Relaxed crystal structures

SrErS2 (R-3m), relaxed in r2SCAN:
{"group": "R-3m", "cell": {"a": 3.995, "c": 20.146}, "sites": [["Sr", "3a", 0, 0, 0], ["Er", "3b", 0, 0, 0.5], ["S", "6c", 0, 0, 0.2418]]}

SrPt2Si (R-3m), relaxed in r2SCAN:
{"group": "R-3m", "cell": {"a": 4.214, "c": 16.561}, "sites": [["Sr", "3a", 0, 0, 0], ["Si", "3b", 0, 0, 0.5], ["Pt", "6c", 0, 0, 0.2012]]}

SrCu2Ga (R-3m), relaxed in PBEsol:
{"group": "R-3m", "cell": {"a": 4.215, "c": 15.798}, "sites": [["Sr", "3a", 0, 0, 0], ["Ga", "3b", 0, 0, 0.5], ["Cu", "6c", 0, 0, 0.1888]]}

SrNi2Si (R-3m), relaxed in r2SCAN:
{"group": "R-3m", "cell": {"a": 4.006, "c": 15.782}, "sites": [["Sr", "3a", 0, 0, 0], ["Si", "3b", 0, 0, 0.5], ["Ni", "6c", 0, 0, 0.1884]]}

SrCu2Be (R-3m), relaxed in r2SCAN:
{"group": "R-3m", "cell": {"a": 4.043, "c": 15.9}, "sites": [["Sr", "3a", 0, 0, 0], ["Be", "3b", 0, 0, 0.5], ["Cu", "6c", 0, 0, 0.1873]]}

SrPt2Al (R-3m), relaxed in PBEsol:
{"group": "R-3m", "cell": {"a": 4.314, "c": 15.983}, "sites": [["Sr", "3a", 0, 0, 0], ["Al", "3b", 0, 0, 0.5], ["Pt", "6c", 0, 0, 0.202]]}

SrNi2As (R-3m), relaxed in PBEsol:
{"group": "R-3m", "cell": {"a": 4.048, "c": 15.462}, "sites": [["Sr", "3a", 0, 0, 0], ["As", "3b", 0, 0, 0.5], ["Ni", "6c", 0, 0, 0.1913]]}

SrPd2Ge (R-3m), relaxed in r2SCAN:
{"group": "R-3m", "cell": {"a": 4.374, "c": 15.834}, "sites": [["Sr", "3a", 0, 0, 0], ["Ge", "3b", 0, 0, 0.5], ["Pd", "6c", 0, 0, 0.1981]]}

SrCu2Si (R-3m), relaxed in r2SCAN:
{"group": "R-3m", "cell": {"a": 4.131, "c": 15.863}, "sites": [["Sr", "3a", 0, 0, 0], ["Si", "3b", 0, 0, 0.5], ["Cu", "6c", 0, 0, 0.1894]]}

SrPd2Sn (R-3m), relaxed in PBEsol:
{"group": "R-3m", "cell": {"a": 4.573, "c": 15.487}, "sites": [["Sr", "3a", 0, 0, 0], ["Sn", "3b", 0, 0, 0.5], ["Pd", "6c", 0, 0, 0.1979]]}
